Relaxed structures: amorphous SiO2/HfO2 with an oxide layer of 50% Tb and 50% Tl

Each slab has the added oxide between SiO2 below and HfO2 above. Learned potentials melted, quenched and relaxed it. DFT then relaxed only its middle, for up to 12 steps.

A slab (Hf24O104Si24Tb4Tl4), relaxed in r2SCAN:
160
Lattice="10.5 0 0 0 10.5 0 0 0 30" pbc="T T F"
O 2.177 1.953 5.42
O 4.917 3.121 5.682
O 10.025 1.533 5.838
O 7.594 2.522 5.934
O 1.139 9.95 5.94
O 7.888 10.375 6.067
Si 1.027 1.058 6.198
Si 3.613 2.255 6.193
O 4.228 0.771 6.367
Si 8.544 1.323 6.483
Si 6.32 3.353 6.519
O 6.665 4.953 6.526
O 7.317 7.693 6.464
O 0.892 7.412 6.679
O 9.104 5.886 6.8
O 3.289 8.769 6.818
O 0.946 4.78 7.021
Si 1.653 8.799 6.987
Si 7.544 6.204 7.107
Si 7.343 9.203 7.067
Si 0.102 6.146 7.328
Si 4.272 9.977 7.336
O 3.107 3.1 7.493
O 5.803 9.532 7.459
O 1.308 1.248 7.804
O 6.145 2.661 7.997
Si 2.081 4.221 8.028
O 8.712 1.345 8.127
O 8.376 9.32 8.347
O 3.034 5.487 8.384
O 1.35 9.315 8.529
O 3.615 0.023 8.721
O 7.179 6.339 8.685
Si 2.012 0.276 8.915
O 10.498 6.438 8.908
Si 8.544 0.18 9.251
O 1.077 4.021 9.344
O 5.235 4.575 9.263
Si 5.629 3.042 9.498
Si 4.127 5.671 9.567
O 4.898 7.097 9.659
Si 0.18 5.243 10.039
Si 6.499 6.923 9.999
O 4.314 2.315 10.121
O 7.197 0.275 10.168
O 9.808 0.139 10.258
O 2.079 0.901 10.421
O 7.209 8.24 10.503
O 6.814 2.945 10.578
O 9.21 4.933 10.649
O 3.611 5.423 11.085
Si 3.133 1.916 11.169
O 6.713 5.812 11.164
O 1.08 5.643 11.337
Si 6.984 9.611 11.345
O 2.268 3.208 11.61
Si 8.155 5.402 11.819
Si 9.513 0.395 11.868
O 8.833 1.889 11.946
Si 2.352 4.791 11.874
Si 7.399 2.606 12.046
O 5.617 9.604 12.093
Tl 3.495 9.048 12.323
O 8.322 9.827 12.289
O 3.782 1.305 12.529
O 7.74 4.072 12.732
O 0.245 0.269 12.841
O 8.583 6.527 12.844
O 6.372 1.772 12.954
O 2.699 4.982 13.446
Tl 0.276 8.293 13.475
Si 4.933 1.527 13.727
Tl 5.291 5.493 13.774
O 0.278 5.337 14.125
O 4.712 2.886 14.587
O 4.88 0.2 14.664
Tl 9.915 1.81 14.678
Si 1.632 4.761 14.709
Tb 8.837 5.773 14.893
O 1.413 3.26 15.306
O 10.474 10.069 15.911
O 2.318 5.461 16.021
O 6.494 8.189 15.997
O 3.01 8.281 16.095
O 9.427 7.381 16.201
O 7.165 4.886 16.261
Hf 4.904 9.473 16.304
Tb 8.333 9.401 16.574
Tb 4.942 3.424 16.702
O 9.953 4.827 16.725
Hf 1.655 9.651 16.8
O 3.383 0.167 17.255
O 6.798 2.494 17.363
Hf 1.215 3.715 17.351
O 6.172 10.476 17.412
O 10.059 2.427 17.501
O 2.992 2.788 17.496
Hf 8.382 3.744 17.571
O 4.58 5.444 17.579
Hf 2.993 6.656 17.626
Tb 6.528 6.608 17.723
Hf 9.984 6.526 18.021
O 1.192 8.087 18.022
O 4.673 8.051 18.001
O 8.352 8.045 18.277
O 1.35 5.5 18.356
O 1.18 0.168 18.569
O 8.49 0.164 18.578
O 8.355 5.411 18.646
Hf 6.68 1.255 18.994
Hf 2.978 1.387 18.994
Hf 10.069 1.278 19.244
O 4.854 2.226 19.302
O 1.293 2.669 19.372
O 8.324 2.653 19.419
O 3.043 7.172 19.919
Hf 4.786 8.621 19.905
O 6.455 7.176 20.024
O 10.167 7.173 20.027
Hf 1.316 8.799 19.955
Hf 8.261 8.917 20.012
O 3.157 9.861 19.959
O 6.426 9.87 20.034
O 10.086 9.819 20.332
O 3.103 4.41 20.912
O 6.534 4.404 20.908
O 10.069 4.422 20.951
O 3.026 1.872 21.13
O 6.612 1.865 21.157
O 10.061 1.909 21.182
Hf 4.824 3.362 21.318
Hf 1.335 3.46 21.363
Hf 8.294 3.457 21.386
O 1.298 7.855 21.756
O 4.8 7.854 21.75
O 8.312 7.851 21.755
Hf 3.07 6.321 21.953
Hf 6.575 6.318 21.952
Hf 10.07 6.317 21.954
O 4.82 5.335 22.45
O 1.303 10.425 22.432
O 4.808 10.427 22.421
O 8.303 10.421 22.435
O 1.319 5.332 22.451
O 8.319 5.328 22.46
Hf 3.05 1.026 22.97
Hf 6.551 1.026 22.981
Hf 10.049 1.024 22.98
O 1.309 2.362 23.135
O 4.807 2.362 23.137
O 8.31 2.358 23.153
Hf 1.306 8.757 23.561
Hf 4.807 8.762 23.556
Hf 8.309 8.754 23.563
O 3.059 7.507 23.693
O 6.56 7.509 23.691
O 10.06 7.503 23.7
O 3.062 9.948 24.273
O 6.549 9.947 24.281
O 10.055 9.944 24.281

A slab (Hf24O104Si24Tb4Tl4), relaxed in r2SCAN:
160
Lattice="10.5 0 0 0 10.5 0 0 0 29" pbc="T T F"
O 7.251 0.693 5.192
O 0.292 7.362 5.223
O 4.544 0.043 5.276
O 1.915 9.595 5.347
O 9.718 9.804 5.308
O 3.735 7.748 5.417
O 0.119 4.393 5.64
O 5.562 2.706 5.666
Si 5.759 1.071 5.829
Si 0.486 8.895 5.792
Si 3.477 9.357 5.798
Si 8.717 0.44 5.924
O 9.642 1.796 5.922
O 4.323 5.068 5.922
Si 0.344 5.976 6.119
Si 3.5 6.407 6.379
Si 5.507 4.121 6.538
Si 10.071 3.192 6.635
O 1.92 6.02 6.597
O 6.832 5.11 6.669
O 9.479 6.137 7.049
O 5.866 0.78 7.425
O 8.721 3.647 7.399
O 0.529 8.757 7.426
O 3.595 9.379 7.426
O 8.28 10.356 7.395
Si 8.234 5.179 7.536
O 4.152 6.838 7.806
O 6.113 8.684 7.812
O 0.654 3.058 7.851
O 5.189 3.599 8.046
Si 6.819 10.139 8.079
Si 4.563 8.34 8.23
O 0.574 0.648 8.422
Si 0.458 9.596 8.799
O 7.717 5.8 8.933
Si 0.971 2.077 9.115
O 2.524 2.324 9.467
Si 5.444 3.069 9.522
O 1.748 9.205 9.712
O 7.12 10.146 9.657
O 4.341 8.509 9.797
O 9.682 9.461 9.82
O 6.998 3.297 9.914
O 5.098 1.541 10.027
O 4.437 4.023 10.322
Si 7.505 6.235 10.47
Si 8.211 9.308 10.497
O 0.243 2.214 10.592
O 8.069 7.719 10.605
Si 3.022 3.333 10.685
Si 3.043 8.924 10.677
O 1.99 4.491 10.902
O 6.057 6.181 11.184
O 8.366 5.099 11.315
Si 7.533 3.658 11.392
O 3.543 10.28 11.428
Si 4.464 1.102 11.474
O 2.6 7.842 11.746
O 3.449 2.301 11.925
O 8.586 2.57 11.868
O 7.969 9.849 12.008
Si 10.222 2.685 12.081
O 6.292 3.866 12.408
O 5.73 0.829 12.5
Tb 2.092 5.859 12.493
Tl 0.447 9.211 12.461
O 0.179 4.075 12.738
Si 5.779 5.482 12.694
O 4.24 5.527 13.113
Si 6.93 10.427 13.124
O 0.221 6.854 13.199
O 10.352 1.57 13.31
Tb 9.146 5.425 13.815
O 6.916 5.934 13.76
O 7.985 0.661 14.171
O 6.318 9.373 14.192
Si 9.204 1.759 14.484
O 8.685 3.256 14.641
Tl 6.124 3.442 15.161
Tl 0.848 8.014 15.289
Tl 1.183 3.953 15.758
O 10.139 5.698 15.759
Tb 4.473 9.617 15.815
O 9.718 1.146 15.91
Hf 7.622 9.533 15.942
O 3.125 0.832 16.013
O 9.087 8.287 16.231
O 6.289 0.595 16.379
O 3.402 7.816 16.6
O 6.276 8.229 16.649
O 7.727 5.202 17.738
Tb 9.582 6.569 17.664
O 4.584 5.293 17.826
Hf 3.032 1.327 17.851
Hf 9.798 1.356 17.875
O 4.756 2.485 17.891
Hf 6.252 6.624 17.918
O 8.176 10.354 17.896
O 1.12 0.371 17.994
O 1.272 5.796 18.036
O 4.473 10.373 18.004
O 0.195 3.072 18.223
Hf 3.092 6.722 18.156
Hf 6.362 1.276 18.282
O 8.092 2.422 18.293
O 7.678 7.559 18.94
O 4.893 7.536 19.078
O 10.116 8.338 19.14
O 2.68 3.019 19.163
O 2.537 8.293 19.344
Hf 4.544 3.96 19.419
Hf 7.843 4.128 19.467
Hf 1.14 4.358 19.453
Hf 4.373 9.31 19.642
Hf 8.318 9.254 19.557
Hf 1.062 9.622 19.552
O 6.226 2.826 19.836
O 9.707 5.135 19.902
O 6.268 5.37 19.937
O 6.328 10.375 19.898
O 2.855 0.258 20.022
O 9.805 0.327 19.974
O 2.924 5.421 20.021
O 1.06 4.236 21.648
O 4.559 4.234 21.646
O 8.057 4.237 21.649
O 1.061 9.487 21.645
O 4.558 9.483 21.647
O 8.057 9.486 21.644
O 1.06 1.513 21.841
O 4.559 1.51 21.841
O 8.058 1.513 21.84
O 1.058 6.762 21.839
O 4.559 6.759 21.841
O 8.058 6.761 21.84
Hf 2.808 0.396 22.132
Hf 6.308 0.396 22.131
Hf 9.809 0.399 22.128
Hf 2.807 5.645 22.129
Hf 6.307 5.645 22.132
Hf 9.808 5.647 22.132
Hf 1.06 2.982 23.232
Hf 4.559 2.981 23.23
Hf 8.059 2.981 23.231
Hf 1.06 8.232 23.228
Hf 4.559 8.229 23.23
Hf 8.059 8.232 23.227
O 2.809 4.273 23.602
O 6.306 4.272 23.604
O 9.808 4.275 23.604
O 2.808 9.522 23.604
O 6.309 9.523 23.603
O 9.808 9.525 23.597
O 2.809 1.832 23.658
O 6.309 1.832 23.657
O 9.809 1.834 23.656
O 2.808 7.081 23.654
O 6.309 7.082 23.657
O 9.809 7.085 23.655

A slab (Hf24O104Si24Tb4Tl4), relaxed in r2SCAN:
160
Lattice="10.5 0 0 0 10.5 0 0 0 29" pbc="T T F"
O 6.674 5.241 5.135
O 9.338 4.465 5.275
O 5.724 2.921 5.379
O 8.583 6.984 5.364
O 5.652 0.36 5.508
O 3.814 4.537 5.59
O 0.122 8.522 5.606
O 7.84 9.416 5.602
O 0.932 2.723 5.651
O 1.144 0.239 5.849
Si 5.435 4.437 5.833
Si 8.158 5.497 5.764
O 5.369 8.294 5.755
O 3.397 1.702 5.942
O 3.029 6.829 5.971
Si 9.041 8.372 6.02
Si 5.002 1.686 6.125
Si 0.051 3.935 6.229
Si 6.322 9.556 6.168
Si 1.845 1.586 6.351
O 1.177 5.092 6.451
O 2.973 9.179 6.496
Si 1.333 9.261 6.453
Si 2.759 5.348 6.552
Si 4.019 7.942 6.587
O 5.596 4.886 7.396
O 8.157 5.403 7.392
O 9.838 3.473 7.624
O 8.956 8.503 7.642
O 5.412 1.902 7.67
O 6.14 9.698 7.786
O 1.737 1.59 7.971
O 4.577 7.365 8.023
O 0.969 8.95 8.01
O 3.217 5.222 8.135
Si 8.679 4.283 8.442
Si 4.744 5.787 8.448
O 9.903 0.354 8.704
Si 9.995 9.21 8.655
O 7.448 3.324 8.9
Si 6.194 2.304 9.032
Si 0.701 1.227 9.16
Si 6.129 9.974 9.364
O 6.851 0.921 9.601
O 9.549 4.694 9.748
O 5.038 2.949 9.954
O 5.128 5.746 9.977
O 4.653 10.162 10.027
O 9.725 8.701 10.1
O 6.831 8.753 10.165
O 1.012 1.461 10.64
O 7.544 5.59 10.803
Si 9.074 5.29 11.19
Si 6.032 5.626 11.318
Si 4.58 3.044 11.531
O 9.967 6.595 11.484
Si 9.76 8.182 11.623
Si 4.534 10.437 11.643
Si 6.73 8.445 11.777
O 4.837 1.489 12.013
O 3.105 3.419 11.985
O 3.009 10.002 12.007
O 5.575 4.272 12.085
O 5.982 7.035 12.12
O 8.287 8.494 12.29
O 0.534 8.908 12.264
O 5.735 9.591 12.375
O 9.118 4.405 12.524
O 2.72 7.347 12.631
Si 2.108 8.789 12.809
Tb 1.758 1.599 13.075
O 0.883 3.537 13.344
Tb 2.42 5.282 13.354
Si 10.152 4.474 13.842
O 0.377 5.872 14.124
Tl 7.774 1.839 14.164
O 1.975 9.518 14.217
O 3.403 1.499 14.45
O 3.912 4.697 14.783
O 9.355 3.862 15.106
O 0.816 1.338 15.193
Tl 10.023 8.922 15.628
Hf 3.999 2.94 15.718
O 5.948 2.515 15.757
Tl 6.253 9.194 15.806
Hf 2.549 0.034 15.893
O 6.516 6.609 15.864
Hf 10.496 2.637 16.494
O 1.715 3.882 16.459
O 3.898 9.24 16.534
Tb 4.642 5.953 16.595
O 8.681 1.667 16.724
O 2.594 6.77 16.674
Tb 8.16 5.735 16.902
O 3.149 1.583 17.104
O 1.389 9.54 17.144
O 10.011 6.942 17.227
Hf 6.891 2.033 17.459
Hf 1.132 5.717 17.456
O 4.223 3.964 17.558
O 5.947 0.309 17.718
O 9.914 4.381 17.694
O 7.182 4.048 18
Hf 2.848 8.356 18.126
O 4.628 7.245 18.433
O 0.705 2.271 18.454
Hf 2.737 2.969 18.538
O 7.771 7.213 18.566
O 1.289 7.269 18.973
O 1.668 4.619 19.177
O 6.076 2.136 19.445
Hf 9.706 7.428 19.388
Hf 5.112 0.287 19.572
Hf 10.254 3.789 19.593
Tl 0.835 10.482 19.622
Hf 6.132 7.49 19.7
O 3.56 9.414 19.756
O 3.508 1.99 20.037
Hf 6.876 3.842 19.97
O 8.707 2.623 20.056
O 9.192 5.532 20.093
O 9.165 9.087 20.117
O 6.337 9.393 20.089
O 6.195 5.606 20.263
O 5.026 0.413 21.731
O 10.277 0.422 21.736
O 5.02 3.917 21.726
O 10.271 3.93 21.733
O 5.027 7.412 21.734
O 10.279 7.436 21.743
O 2.496 0.42 21.928
O 7.746 0.42 21.932
O 2.491 3.919 21.919
O 7.743 3.926 21.926
O 2.497 7.422 21.931
O 7.749 7.425 21.938
Hf 3.607 2.171 22.208
Hf 8.856 2.175 22.213
Hf 3.611 5.669 22.209
Hf 8.861 5.675 22.222
Hf 3.612 9.17 22.215
Hf 8.865 9.175 22.227
Hf 1.023 0.423 23.321
Hf 6.272 0.418 23.319
Hf 1.023 3.923 23.316
Hf 6.269 3.919 23.314
Hf 1.029 7.425 23.326
Hf 6.274 7.417 23.323
O 2.166 2.174 23.738
O 4.971 2.17 23.685
O 7.414 2.171 23.738
O 10.223 2.182 23.687
O 2.173 5.669 23.737
O 4.976 5.662 23.688
O 7.418 5.668 23.747
O 10.23 5.679 23.696
O 2.172 9.175 23.743
O 4.977 9.166 23.692
O 7.418 9.171 23.749
O 10.228 9.183 23.707

A slab (Hf24O104Si24Tb4Tl4), relaxed in r2SCAN:
160
Lattice="10.5 0 0 0 10.5 0 0 0 29" pbc="T T F"
O 4.896 7.964 5.149
O 9.456 5.36 5.153
O 6.75 5.894 5.175
O 4.37 0.25 5.45
O 0.571 7.324 5.449
O 1.628 4.806 5.535
O 4.18 5.397 5.607
O 2.514 9.02 5.551
Si 5.356 6.507 5.768
O 6.089 2.103 5.916
O 3.513 2.834 5.894
Si 0.357 5.767 5.888
Si 4.083 9.208 5.873
O 0.042 10.028 5.903
Si 8.049 5.33 5.98
Si 1.043 8.726 6.11
Si 3.06 4.377 6.208
Si 4.574 1.642 6.267
O 7.927 3.803 6.488
O 8.487 1.21 6.685
Si 7.349 2.369 6.897
Si 9.803 0.37 7.107
O 8.207 6.273 7.3
O 5.62 6.753 7.351
O 0.142 5.611 7.509
O 4.476 9.098 7.454
O 1.114 8.47 7.702
O 0.369 1.413 7.812
O 2.906 4.525 7.831
O 4.504 1.344 7.872
O 9.441 9.755 8.236
Si 4.758 7.742 8.288
O 6.78 2.412 8.433
Si 9.351 6.058 8.414
O 3.315 7.041 8.455
Si 0.017 8.71 8.86
Si 3.435 5.443 9.047
Si 5.519 1.588 9.083
O 9.665 7.412 9.21
Si 0.093 2 9.345
O 4.902 4.966 9.567
O 8.979 5.009 9.56
O 6.013 0.179 9.675
O 8.993 1.905 9.701
O 0.551 3.525 9.661
O 5.427 8.116 9.716
O 4.747 2.44 10.218
O 0.886 9.058 10.18
O 0.927 1.116 10.41
O 2.541 5.582 10.363
Si 10.062 4.429 10.628
Si 5.91 9.41 10.68
O 6.94 3.553 10.771
Si 5.336 3.893 10.796
Si 8.159 2.526 11
Tb 2.966 8.303 11.282
Si 0.711 10.297 11.307
O 0.296 5.616 11.414
O 7.339 9.255 11.416
O 9.311 3.457 11.681
O 4.701 9.48 11.719
O 7.688 1.304 11.936
Si 1.868 5.456 11.853
O 9.75 10.188 11.925
O 4.765 4.267 12.2
O 1.96 9.959 12.219
Si 8.184 10.294 12.384
O 1.978 4.01 12.558
O 2.42 6.739 12.641
Tl 3.876 1.51 12.859
O 8.043 10.059 13.937
Si 1.411 3.666 14.078
O 1.562 2.034 14.191
O 10.41 4.192 14.312
Tl 4.507 5.259 14.52
Tl 0.387 8.417 14.521
Tl 8.496 2.866 14.775
O 2.263 4.497 15.171
O 2.186 10.142 15.307
Si 1.522 1.107 15.612
Tb 7.778 10.302 16.134
O 10.481 1.232 16.155
O 6.099 1.205 16.375
Tb 0.317 5.018 16.398
O 10.039 7.083 16.434
O 6.14 8.826 16.379
Tb 4.261 10.344 16.358
O 2.763 1.736 16.498
O 9.158 3.681 17.008
O 8.309 9.04 17.93
O 1.168 3.539 18.036
O 4.162 8.872 18.036
O 8.106 1.183 18.125
Hf 6.26 7.754 18.072
Hf 9.945 2.276 18.223
O 4.545 3.421 18.156
O 1.219 6.147 18.24
O 4.609 6.375 18.214
O 7.912 6.477 18.239
O 4.446 0.885 18.305
Hf 6.135 2.08 18.282
Hf 9.809 7.611 18.349
O 1.117 8.704 18.255
O 1.108 1.03 18.46
Hf 2.796 2.296 18.532
Hf 2.757 7.53 18.704
O 6.662 3.774 19.333
Hf 4.675 4.907 19.639
O 6.298 9.02 19.619
O 9.727 3.778 19.693
Hf 8.077 5.118 19.748
Hf 8.142 10.245 19.701
Hf 1.065 4.814 19.756
Hf 1.013 10.094 19.802
Hf 4.481 10.066 19.827
O 2.837 3.782 19.969
O 9.756 9.018 19.981
O 6.291 1.035 20.108
O 9.865 6.31 20.112
O 2.881 1.006 20.241
O 9.747 1.045 20.169
O 2.88 6.241 20.231
O 2.793 8.928 20.177
O 6.288 6.173 20.262
O 1.069 5.114 21.861
O 4.576 5.115 21.863
O 8.07 5.111 21.865
O 1.069 10.364 21.861
O 4.579 10.364 21.863
O 8.07 10.362 21.866
O 1.069 2.387 22.054
O 4.571 2.389 22.056
O 8.068 2.387 22.062
O 1.071 7.638 22.053
O 4.573 7.639 22.057
O 8.072 7.637 22.059
Hf 2.821 1.275 22.345
Hf 9.819 1.272 22.348
Hf 2.822 6.524 22.345
Hf 6.322 6.522 22.349
Hf 9.82 6.523 22.347
Hf 6.32 1.271 22.35
Hf 1.07 3.858 23.443
Hf 4.571 3.858 23.445
Hf 8.07 3.858 23.448
Hf 1.073 9.108 23.444
Hf 4.574 9.108 23.446
Hf 8.073 9.107 23.448
O 6.32 5.148 23.822
O 2.82 5.151 23.815
O 9.819 5.15 23.819
O 2.822 10.401 23.814
O 6.321 10.398 23.824
O 9.821 10.4 23.82
O 2.819 2.71 23.869
O 6.318 2.708 23.876
O 9.821 2.71 23.873
O 2.822 7.96 23.87
O 6.322 7.957 23.875
O 9.824 7.96 23.871

A slab (Hf24O104Si24Tb4Tl4), relaxed in r2SCAN:
160
Lattice="10.5 0 0 0 10.5 0 0 0 29" pbc="T T F"
O 3.771 7.743 5.181
O 9.585 5.311 5.285
O 9.465 2.635 5.408
O 9.933 0.17 5.459
O 1.26 6.575 5.458
O 5.697 9.625 5.462
O 1.648 9.165 5.559
O 7.476 1.032 5.822
O 9.752 8.157 5.838
Si 2.315 7.725 5.877
Si 10.224 6.617 6.023
O 6.062 6.858 5.952
Si 5.131 8.196 5.968
Si 9.016 1.282 6.175
O 4.958 1.707 6.158
Si 9.757 3.975 6.213
Si 0.182 9.459 6.175
Si 6.038 0.501 6.285
O 5.662 4.224 6.527
O 0.708 3.971 6.93
Si 4.71 3.021 7.096
O 3.136 3.356 7.124
Si 5.891 5.716 7.126
O 8.655 4.036 7.401
O 2.402 7.455 7.488
O 4.741 8.423 7.539
O 9.818 6.382 7.594
O 6.136 0.165 7.844
O 9.345 1.273 7.796
O 0.458 9.829 7.751
Si 1.774 3.389 7.995
O 4.539 5.926 8.018
O 7.151 5.95 8.115
Si 8.667 5.42 8.235
Si 3.788 7.325 8.294
O 1.317 1.88 8.426
Si 0.189 0.711 8.585
O 5.104 2.772 8.641
O 8.177 9.389 9.066
Si 6.851 10.216 9.222
O 1.851 4.155 9.43
O 8.945 5.256 9.799
O 3.845 7.583 9.898
O 6.972 1.185 9.973
Si 5.914 2.404 9.979
O 5.742 9.406 10.107
O 10.372 0.598 10.161
Tl 9.674 8.341 10.338
O 6.737 3.754 10.368
Si 8.197 4.267 10.844
Si 5.133 8.113 10.795
O 9.125 2.983 11.002
O 4.825 2.001 11.131
Si 1.732 3.952 11.071
O 6.269 6.967 11.081
Si 10.105 1.722 11.363
O 1.072 2.479 11.499
O 3.276 3.989 11.68
O 0.909 5.106 11.796
O 7.955 5.158 12.177
O 4.505 8.506 12.222
Si 4.27 2.898 12.357
Si 7.051 6.496 12.441
Tl 1.76 7.244 12.438
O 9.338 0.977 12.538
O 8.077 7.675 12.94
O 5.518 3.257 13.311
O 3.279 2.234 13.534
Si 4.602 9.461 13.536
O 5.785 0.047 13.561
Tb 7.459 1.519 13.637
O 5.984 6.176 13.602
O 3.087 10.114 13.555
Tl 0.635 4.066 14.226
Si 2.588 0.946 14.296
O 1.038 1.155 14.501
Hf 8.525 8.452 14.714
O 4.73 8.49 14.818
O 9.061 2.675 14.931
O 8.371 10.374 15.074
Tb 4.608 3.104 15.418
Hf 5.406 6.704 15.371
O 10.348 8.233 15.482
O 6.559 2.307 15.626
O 3.332 1.071 15.761
O 4.028 5.199 15.841
O 7.171 7.738 15.815
O 2.44 7.424 15.904
Tb 10.102 0.935 16.075
Hf 7.999 3.526 16.37
O 6.597 5.14 16.363
Si 1.196 8.262 16.384
Tl 6.078 10.302 16.511
O 9.502 4.879 16.663
O 1.385 9.797 16.942
O 8.7 2.011 17.565
Tb 2.996 6.018 17.626
Hf 2.829 0.779 17.739
O 4.424 2.096 17.702
O 4.977 7.245 17.732
O 1.196 1.865 17.751
O 0.885 7.367 17.823
Hf 6.39 5.743 18.294
Hf 10.075 5.662 18.326
O 8.249 6.748 18.313
O 1.448 4.687 18.491
O 7.016 3.859 18.63
O 4.598 4.793 18.862
O 3.135 9.662 19.026
O 6.53 9.34 19.236
O 9.883 9.411 19.213
Hf 4.892 2.927 19.407
Hf 1.035 2.963 19.448
Hf 8.31 2.509 19.461
O 9.684 4.075 19.478
Hf 8.227 8.339 19.54
Hf 4.763 8.365 19.467
Hf 1.137 8.498 19.534
O 2.953 2.025 19.832
O 2.95 7.197 19.867
O 10.064 1.633 20.034
O 6.474 1.742 20.001
O 6.352 6.916 20.036
O 10.161 7.01 20.043
O 1.23 2.954 21.609
O 4.736 2.953 21.603
O 8.234 2.955 21.606
O 1.235 8.205 21.619
O 4.737 8.206 21.62
O 8.238 8.208 21.621
O 1.234 0.427 21.807
O 4.735 0.426 21.806
O 8.235 0.427 21.814
O 1.236 5.679 21.807
O 4.736 5.68 21.803
O 8.235 5.682 21.808
Hf 2.985 1.544 22.09
Hf 6.484 1.542 22.091
Hf 9.984 1.545 22.095
Hf 2.986 6.796 22.1
Hf 6.485 6.797 22.1
Hf 9.986 6.798 22.102
Hf 1.234 4.208 23.194
Hf 4.735 4.207 23.188
Hf 8.233 4.206 23.192
Hf 1.234 9.461 23.202
Hf 4.734 9.461 23.203
Hf 8.235 9.459 23.206
O 2.984 0.111 23.624
O 6.481 0.108 23.627
O 9.986 0.11 23.628
O 2.986 2.915 23.559
O 6.483 2.913 23.56
O 9.981 2.914 23.567
O 2.986 5.355 23.621
O 6.482 5.354 23.621
O 9.984 5.355 23.621
O 2.985 8.167 23.573
O 6.486 8.165 23.575
O 9.988 8.167 23.577

A slab (Hf24O104Si24Tb4Tl4), relaxed in r2SCAN:
160
Lattice="10.5 0 0 0 10.5 0 0 0 29" pbc="T T F"
O 0.125 0.099 5.124
O 0.422 7.996 5.181
O 2.744 9.601 5.33
O 8.546 9.056 5.427
O 8.246 1.367 5.548
Si 1.164 9.407 5.589
O 7.656 3.997 5.732
O 8.871 6.288 5.691
Si 9.131 0.048 5.83
Si 9.46 7.758 5.911
O 4.395 0.877 6.28
O 6.388 6.367 6.267
O 4.925 8.612 6.345
Si 7.792 2.586 6.538
Si 7.702 5.45 6.467
Si 3.871 9.848 6.515
O 3.899 6.18 6.988
Si 5.206 7.167 7.028
O 3.931 3.467 7.092
O 6.352 2.299 7.191
O 1.158 9.436 7.201
Si 4.771 2.083 7.323
O 9.624 7.905 7.547
O 9.299 10.493 7.46
O 8.867 2.793 7.749
Si 3.706 4.853 7.923
Si 10.282 9.322 8.007
O 7.91 5.144 8.072
O 3.472 9.816 8.103
O 2.251 5.004 8.622
O 5.641 7.363 8.593
O 4.45 1.598 8.837
Si 8.786 3.986 8.86
O 10.227 4.585 9.157
O 4.745 5.064 9.221
Si 3.737 0.217 9.397
O 10.482 9.513 9.562
Si 1.168 4.953 9.854
Si 5.52 6.358 9.898
O 2.299 0.329 10.172
O 7.976 3.471 10.16
O 4.862 10.003 10.3
O 1.063 6.517 10.411
Tl 7.548 0.516 10.495
Si 0.926 10.126 10.718
O 6.754 5.687 10.764
O 1.512 3.924 10.986
O 4.898 7.403 10.986
O 10.473 0.737 11.432
Si 7.685 4.514 11.403
Si 4.802 8.933 11.57
O 1.158 8.873 11.715
O 9.145 4.947 11.929
Si 1.176 7.227 11.853
Tl 3.196 3.337 12.308
O 3.544 9.238 12.439
O 6.137 9.41 12.413
O 7.005 3.621 12.591
O 2.51 6.718 12.618
O 10.405 6.974 12.822
Si 0.053 1.27 12.988
O 1.537 1.793 13.325
O 9.253 2.246 13.335
Si 9.49 5.731 13.336
O 6.825 1.187 13.407
Si 7.67 2.55 13.689
Si 6.113 10.265 13.832
O 8.069 6.082 13.939
O 10.443 0.048 14.042
Si 3.121 6.661 14.134
Tb 2.286 10.028 14.079
O 4.728 6.511 14.288
O 10.379 4.902 14.437
O 4.621 10.487 14.532
O 2.468 5.302 14.763
Tb 6.434 5.263 15.02
O 2.793 7.997 14.996
O 6.837 9.416 14.96
O 7.45 3.19 15.134
Tl 9.237 8.473 15.3
Tl 4.484 2.241 15.605
Si 1.075 4.969 15.55
Tb 5.054 8.405 15.813
Tb 10.406 1.448 16.001
O 1.871 0.22 16.113
O 1.253 3.502 16.235
O 6.709 6.968 16.21
O 8.825 0.099 16.538
O 0.882 6.035 16.748
O 5.975 4.848 17.598
O 3.523 8.594 17.729
O 6.34 1.639 17.819
O 9.001 2.263 17.783
O 6.104 8.896 17.77
O 3.532 1.709 17.889
O 3.175 5.138 17.904
O 8.538 5.207 17.907
O 0.946 8.69 17.887
O 0.98 1.615 18.006
O 8.608 8.489 18.039
Hf 7.524 10.391 17.985
Hf 2.198 3.299 18.139
Hf 7.323 6.909 18.081
Hf 2.104 7.01 18.078
Hf 2.09 10.369 18.108
Hf 7.35 3.418 18.218
Hf 4.686 5.107 19.325
Hf 4.889 1.607 19.436
Hf 10.021 1.736 19.431
O 0.646 3.677 19.36
O 5.823 6.864 19.419
Hf 4.781 8.728 19.405
Hf 10.05 8.654 19.412
Hf 9.821 5.225 19.476
O 0.625 6.781 19.453
O 8.628 0.074 19.712
O 5.91 3.411 19.689
O 0.621 10.407 19.653
O 5.922 10.412 19.72
O 3.328 6.955 19.814
O 3.381 10.375 19.788
O 3.37 3.416 19.857
O 8.585 3.458 19.928
O 8.59 6.885 19.938
O 4.491 1.681 21.52
O 9.743 1.683 21.532
O 4.491 5.188 21.525
O 9.742 5.185 21.533
O 4.49 8.681 21.522
O 9.743 8.68 21.532
O 1.964 1.681 21.718
O 7.215 1.682 21.722
O 1.961 5.185 21.713
O 7.216 5.183 21.722
O 1.961 8.679 21.718
O 7.215 8.683 21.725
Hf 3.08 3.434 22
Hf 8.333 3.432 22.013
Hf 3.081 6.933 22.005
Hf 8.333 6.934 22.016
Hf 3.079 10.431 22.002
Hf 8.331 10.433 22.014
Hf 0.498 1.681 23.113
Hf 5.741 1.681 23.107
Hf 0.499 5.182 23.114
Hf 5.745 5.183 23.11
Hf 0.496 8.68 23.116
Hf 5.74 8.682 23.111
O 1.646 3.435 23.529
O 4.448 3.433 23.474
O 6.889 3.432 23.534
O 9.703 3.433 23.487
O 1.645 6.928 23.536
O 4.447 6.941 23.483
O 6.889 6.931 23.538
O 9.7 6.938 23.493
O 1.646 10.429 23.535
O 4.448 10.434 23.475
O 6.89 10.433 23.538
O 9.704 10.434 23.486
